Relaxed point defects in Hg2Ge2AsP3 (C2)

Each is one defect in a periodic cell, named by the atoms that it adds and removes. Nearby atoms may have rearranged, and its site needn't be the most stable one. Unless it was free, the lattice is the bulk crystal's, which may come from another functional.

One interstitial B atom (As6BGe12Hg12P18, charge +3), loosely relaxed in r2SCAN:
49
Lattice="3.5441 -8.6583 5.1522 3.5441 8.6583 5.1522 -5.3326 0 10.3082" pbc="T T T"
P 1.739 3.941 3.449
P 1.165 -1.497 3.706
Hg -0.72 -0.016 4.554
As 3.475 -4.544 5.137
As 3.482 1.202 5.23
Hg 1.555 -2.866 5.795
Hg 1.551 2.895 5.865
P -0.328 1.356 6.636
Ge 3.925 -5.93 7.045
Ge 4.104 5.715 7.123
Ge 4.091 -0.098 7.159
P 2.244 -1.414 7.725
P 2.184 4.495 7.678
P 2.137 -7.164 7.773
Ge 0.284 -5.878 8.296
Ge 0.318 -0.19 8.308
Ge 0.324 5.721 8.353
P -1.478 -1.624 8.844
P 4.73 1.38 8.853
Hg -3.26 0.05 9.511
Hg 2.892 2.962 9.536
Hg 2.503 -2.703 9.835
As 0.852 -4.586 10.272
As 1.058 1.084 10.271
As 0.84 6.99 10.346
Hg -0.788 2.755 10.362
Hg 5.109 0.043 10.948
Hg -1.073 -2.878 11.02
P 3.221 4.22 11.707
P 3.254 -1.439 11.835
P -2.877 1.535 11.918
Ge 1.425 -5.86 12.239
Ge 1.411 5.567 12.208
Ge 1.395 -0.112 12.36
B -2.164 3.163 12.759
P -0.46 -7.051 12.878
P -0.469 -1.374 12.946
P -0.681 4.414 12.967
Ge -2.375 -5.854 13.473
Ge -2.33 -0.122 13.573
Ge -2.323 5.965 13.605
P 1.976 -4.267 13.897
P 2.024 1.408 14.02
Hg 0.091 -2.867 14.943
Hg 0.126 2.802 14.908
As -1.694 7.199 15.573
Hg 2.499 0.069 16.12
P 0.59 -1.423 16.931
P 0.549 4.284 16.906

One interstitial B atom (As6BGe12Hg12P18, charge +1), loosely relaxed in r2SCAN:
49
Lattice="3.5441 -8.6583 5.1522 3.5441 8.6583 5.1522 -5.3326 0 10.3082" pbc="T T T"
P 1.29 3.984 3.508
P 1.156 -1.544 3.735
Hg -0.714 -0.004 4.524
As 3.463 1.192 5.245
Hg 1.671 -2.957 5.78
Hg 1.541 2.939 5.87
P -0.293 1.374 6.608
P -0.328 -4.284 6.68
Ge 3.703 -6.034 7.031
Ge 4.115 5.755 7.069
Ge 4.139 -0.087 7.155
P 1.948 -7.278 7.715
P 2.287 -1.389 7.687
P 2.228 4.521 7.67
Ge 0.205 -5.881 8.281
Ge 0.447 -0.079 8.325
Ge 0.361 5.757 8.344
P 4.751 1.436 8.837
P -1.347 -1.42 8.854
Hg -3.062 0.257 9.623
Hg 3.026 3.139 9.649
Hg 2.489 -2.776 9.751
As 0.806 -4.61 10.273
As 1.197 1.184 10.251
As 0.954 6.928 10.388
Hg -0.525 2.99 10.584
Hg 5.159 -0.119 10.808
Hg -1.082 -2.798 10.951
P 3.233 -1.482 11.779
P -3.128 1.437 11.984
Ge 1.456 -5.857 12.237
Ge 1.411 -0.085 12.305
Ge 1.268 5.624 12.492
P -0.433 -7.072 12.849
P -0.467 -1.345 12.927
B -2.644 3.08 12.899
P -0.996 3.986 12.855
Ge -2.33 -5.834 13.421
Ge -2.373 -0.147 13.6
Ge -2.357 5.783 13.552
P 2.077 -4.312 13.9
P 1.99 1.381 14.033
Hg 0.254 -2.802 14.906
Hg 0.107 2.805 14.893
As -1.728 -4.588 15.42
As -1.568 7.152 15.423
Hg 2.651 -0.007 16.065
P 0.566 4.315 16.857
P 0.653 -1.425 16.959

One interstitial B atom (As6BGe12Hg12P18, charge -1), loosely relaxed in r2SCAN:
49
Lattice="3.5441 -8.6583 5.1522 3.5441 8.6583 5.1522 -5.3326 0 10.3082" pbc="T T T"
P 1.253 -1.582 3.691
Hg -0.363 0.296 4.314
As 3.492 1.234 5.121
As 3.454 6.956 5.097
Hg 1.952 -2.952 5.745
Hg 1.513 2.908 5.807
P -0.018 -4.401 6.481
P -0.388 1.436 6.622
Ge 4.079 -5.863 7.01
Ge 4.056 -0.04 7.129
Ge 4.083 5.669 7.073
P 2.193 -7.086 7.564
P 2.191 -1.329 7.69
P 2.183 4.489 7.696
Ge 0.268 -0.108 8.221
Ge 0.34 -5.855 8.282
Ge 0.477 5.893 8.443
P -1.494 -1.615 8.657
P 4.407 -4.462 8.846
P 4.706 1.401 8.851
Hg -3.485 -0.125 9.354
Hg 2.441 -2.938 9.626
Hg 2.826 2.956 9.597
P -1.006 4.735 9.837
As 0.898 1.206 10.206
As 1.238 7.387 10.167
As 0.717 -4.697 10.359
Hg -1.156 -2.894 10.816
Hg 5.044 -0.086 10.928
Hg -1.15 2.49 11.219
B -0.119 4.902 11.508
P 3.167 -1.605 11.726
P -3.154 1.156 11.702
Ge 1.735 5.696 11.846
Ge 1.443 -0.101 12.176
Ge 1.468 -5.663 12.531
P -0.471 -7.073 12.759
P -0.443 -1.356 12.76
P -0.793 4.439 13.161
Ge -2.335 -5.901 13.46
Ge -2.334 -0.161 13.473
Ge -2.72 5.593 13.547
P 2.119 1.308 13.924
Hg 0.368 -2.631 14.727
Hg 0.271 2.714 14.847
As -1.483 -4.545 15.299
Hg 2.549 -0.112 16.128
P 0.536 4.234 16.89
P 0.489 -1.477 17.002

One interstitial B atom (As6BGe12Hg12P18, charge -3), loosely relaxed in r2SCAN:
49
Lattice="3.5441 -8.6583 5.1522 3.5441 8.6583 5.1522 -5.3326 0 10.3082" pbc="T T T"
P 1.212 -1.617 3.729
Hg -0.712 -0.072 4.47
As 3.429 6.97 5.029
Hg 1.977 -2.974 5.764
Hg 1.452 2.891 5.822
P 0.02 -4.371 6.621
P -0.451 1.395 6.582
Ge 4.094 5.692 7.041
Ge 4.033 -5.829 7.134
Ge 3.956 0.128 7.109
P 2.141 4.579 7.608
P 2.2 -7.123 7.732
P 2.187 -1.265 7.652
Ge 0.31 -0.051 8.24
Ge 0.349 -5.896 8.38
Ge 0.029 5.477 8.355
P -1.427 -1.531 8.794
P 4.557 -4.352 8.852
P 4.607 1.527 8.865
Hg -3.542 -0.17 9.223
Hg 2.801 3.244 9.616
Hg 2.682 -2.743 9.675
As 0.862 1.368 10.163
As 0.936 -4.597 10.35
P -1.477 4.625 10.313
As 0.928 6.911 10.255
Hg -1.544 2.137 10.703
Hg -0.982 -2.929 10.89
Hg 5.076 0.077 10.911
P -2.94 -4.357 11.788
P 3.207 -1.421 11.759
P -3.421 1.035 11.781
B -1.293 4.803 12.129
Ge 1.454 0.047 12.157
Ge 1.692 5.6 12.194
Ge 1.491 -5.641 12.573
P 0.238 3.871 12.586
P -0.515 -7.052 12.702
P -0.48 -1.197 12.733
Ge -2.612 5.733 13.339
Ge -2.372 -5.887 13.484
Ge -2.413 -0.117 13.535
P 2.155 1.284 14.026
Hg 0.311 -2.558 14.585
Hg 0.305 2.938 14.874
As -1.498 -4.597 15.349
As -1.836 1.375 15.381
Hg 2.493 -0.212 16.167
P 0.29 -1.325 16.925

One interstitial B atom (As6BGe12Hg12P18, charge -2, atomic moments summing to 0.5 μB), loosely relaxed in r2SCAN:
49
Lattice="3.5441 -8.6583 5.1522 3.5441 8.6583 5.1522 -5.3326 0 10.3082" pbc="T T T"
P 1.198 -1.596 3.726
Hg -0.59 0.078 4.452
As 3.441 1.374 5.094
Hg 1.988 -2.917 5.785
Hg 1.405 2.942 5.817
P 0.057 -4.352 6.615
P -0.438 1.415 6.632
Ge 3.987 -5.855 7.096
Ge 3.96 0.116 7.116
Ge 4.038 5.703 7.055
P 2.156 -7.172 7.656
P 2.198 -1.268 7.705
P 2.102 4.537 7.7
Ge 0.322 -5.925 8.334
Ge 0.322 -0.043 8.287
Ge 0.268 5.734 8.596
P 4.563 -4.379 8.8
P -1.406 -1.526 8.86
P 4.632 1.452 8.915
Hg -3.533 -0.172 9.267
Hg 2.643 -2.835 9.677
Hg 2.86 3.164 9.665
P -1.421 4.664 10.015
As 0.899 1.351 10.215
As 0.877 -4.65 10.321
As 1.058 7.116 10.422
Hg -1.489 2.209 10.747
Hg -1.063 -3.02 10.922
Hg 5.104 -0.142 10.903
P -3.388 1.077 11.747
P 3.151 -1.547 11.84
B -1.207 4.799 11.884
Ge 1.425 0.002 12.209
Ge 1.761 5.636 12.243
Ge 1.444 -5.643 12.542
P 0.282 3.915 12.534
P -0.535 -1.213 12.705
P -0.519 -7.051 12.75
Ge -2.577 5.617 13.175
Ge -2.387 -5.902 13.512
Ge -2.435 -0.098 13.521
P 2.085 1.316 14.022
Hg 0.223 -2.506 14.609
Hg 0.161 2.987 14.818
As -1.872 6.847 15.241
As -1.521 -4.577 15.349
Hg 2.451 -0.115 16.138
P 0.319 -1.317 16.901
P 0.507 4.254 16.96

One interstitial B atom (As6BGe12Hg12P18, atomic moments summing to 0.6 μB), loosely relaxed in r2SCAN:
49
Lattice="3.5441 -8.6583 5.1522 3.5441 8.6583 5.1522 -5.3326 0 10.3082" pbc="T T T"
P 1.193 4.07 3.48
P 1.184 -1.534 3.744
Hg -0.724 -0.026 4.519
As 3.428 1.207 5.253
Hg 1.726 -2.98 5.764
Hg 1.488 3.01 5.794
P -0.286 1.389 6.586
P -0.3 -4.284 6.684
Ge 3.61 -6.077 7.116
Ge 4.158 -0.082 7.133
Ge 4.135 5.788 7.07
P 1.847 -7.369 7.706
P 2.301 -1.379 7.659
P 2.249 4.524 7.651
Ge 0.175 -5.906 8.285
Ge 0.472 -0.07 8.305
Ge 0.371 5.734 8.347
P -1.35 -1.372 8.84
P 4.769 1.433 8.822
P -1.441 4.303 8.775
Hg 3.06 3.163 9.641
Hg 2.572 -2.854 9.663
Hg -2.984 0.37 9.706
As 1.268 1.149 10.246
As 0.796 -4.603 10.255
As 0.936 6.923 10.386
Hg -0.52 2.892 10.627
Hg 5.134 -0.179 10.769
Hg -1.089 -2.779 10.925
P 3.214 -1.556 11.755
P -3.147 1.49 12.039
Ge 1.451 -5.848 12.222
Ge 1.42 -0.13 12.303
Ge 1.275 5.618 12.493
P -0.415 -7.081 12.849
P -0.462 -1.374 12.946
B -2.707 3.165 12.901
P -1.045 4.022 12.852
Ge -2.312 -5.832 13.409
Ge -2.347 -0.128 13.602
Ge -2.353 5.823 13.655
P 1.943 1.38 14.024
Hg 0.048 2.825 14.867
Hg 0.276 -2.854 14.951
As -1.711 -4.656 15.443
As -1.477 7.243 15.454
Hg 2.617 0.001 16.058
P 0.566 4.32 16.845
P 0.669 -1.43 16.985

One interstitial B atom (As6BGe12Hg12P18, charge +2, atomic moments summing to 0.5 μB), loosely relaxed in r2SCAN:
49
Lattice="3.5441 -8.6583 5.1522 3.5441 8.6583 5.1522 -5.3326 0 10.3082" pbc="T T T"
P 1.745 3.955 3.392
P 1.199 -1.537 3.752
Hg -0.673 -0.026 4.533
As 3.462 -4.539 5.136
As 3.504 1.22 5.226
Hg 1.535 2.942 5.752
Hg 1.498 -2.935 5.868
P -0.301 1.375 6.617
Ge 3.892 -5.909 7.05
Ge 4.098 -0.095 7.146
Ge 4.111 5.722 7.141
P 2.182 4.488 7.646
P 2.243 -1.407 7.725
P 2.122 -7.175 7.776
Ge 0.262 -5.908 8.292
Ge 0.307 -0.186 8.296
Ge 0.329 5.726 8.326
P -1.514 -1.595 8.812
P 4.74 1.384 8.846
Hg 2.881 2.96 9.507
Hg -3.175 0.169 9.661
Hg 2.487 -2.742 9.817
As 0.815 -4.598 10.262
As 1.018 1.107 10.263
As 0.882 6.981 10.314
Hg -0.847 2.782 10.373
Hg 5.122 0.032 10.935
Hg -1.087 -2.837 10.986
P 3.155 4.188 11.723
P 3.244 -1.444 11.797
P -2.901 1.551 11.947
Ge 1.426 -5.868 12.22
Ge 1.319 5.543 12.212
Ge 1.39 -0.11 12.343
B -2.187 3.218 12.641
P -0.443 -7.074 12.894
P -0.472 -1.369 12.938
P -0.659 4.362 13.1
Ge -2.351 -5.849 13.477
Ge -2.34 -0.12 13.582
Ge -2.3 5.962 13.641
P 1.971 -4.254 13.863
P 2.048 1.351 14.043
Hg 0.082 -2.862 14.944
Hg 0.217 2.784 14.958
As -1.645 7.225 15.589
Hg 2.541 0.012 16.154
P 0.606 -1.436 16.95
P 0.568 4.294 16.934
